Relaxed structures: Fm-3m Pt(100) on P4/mmm CoPt(001)

1 cell of Pt(100) on 1 of CoPt(001), with [01-1] along [100]; the film is strained by −4.0% and −4.0% in the plane and +5.5% along its normal. The learned potential PET-MAD placed the film on the substrate, for up to three pairs of terminations. DFT then relaxed up to 6 Å on each side of the interface, with the rest of the substrate held and the rest of the film rigid, and the same atoms of each slab alone.

The slab of P4/mmm CoPt(001) alone (4 Co and 4 Pt atoms), relaxed in r2SCAN+rVV10:
8
Lattice="2.6719 0 0 0 2.6719 0 0 0 26.88" pbc="T T F"
Pt 1.336 1.336 6.945
Co 0 0 8.801
Pt 1.336 1.336 10.657
Co 0 0 12.512
Pt 1.336 1.336 14.368
Co 0 0 16.228
Pt 1.336 1.336 18.078
Co 0 0 19.886

The strained slab of Fm-3m Pt(100) alone (6 Pt atoms), relaxed in r2SCAN+rVV10:
6
Lattice="2.6719 0 0 0 2.6719 0 0 0 24" pbc="T T F"
Pt 1.33 1.327 6.829
Pt 2.667 2.663 8.877
Pt 1.332 1.327 10.952
Pt 2.667 2.662 13.029
Pt 1.33 1.325 15.1
Pt 2.665 2.663 17.126

The interface (4 Co and 10 Pt atoms), relaxed in r2SCAN+rVV10:
14
Lattice="2.6719 0 0 0 2.6719 0 0 0 38.4" pbc="T T F"
Co 0 0 6.522
Pt 1.336 1.336 8.377
Co 0 0 10.233
Pt 1.336 1.336 12.089
Co 0 0 13.944
Pt 1.336 1.337 15.78
Co 0 0.002 17.643
Pt 1.336 1.339 19.458
Pt 0.003 0.01 21.563
Pt 1.343 1.356 23.663
Pt 0.011 0.027 25.754
Pt 1.348 1.366 27.842
Pt 0.01 0.029 29.912
Pt 1.346 1.367 31.938

The slab of P4/mmm CoPt(001) alone (4 Co and 4 Pt atoms), relaxed in r2SCAN+rVV10:
8
Lattice="2.6719 0 0 0 2.6719 0 0 0 26.88" pbc="T T F"
Co 0 0 6.945
Pt 1.336 1.336 8.801
Co 0 0 10.657
Pt 1.336 1.336 12.512
Co 0 0 14.368
Pt 1.336 1.336 16.194
Co 0 0 18.1
Pt 1.336 1.336 19.878
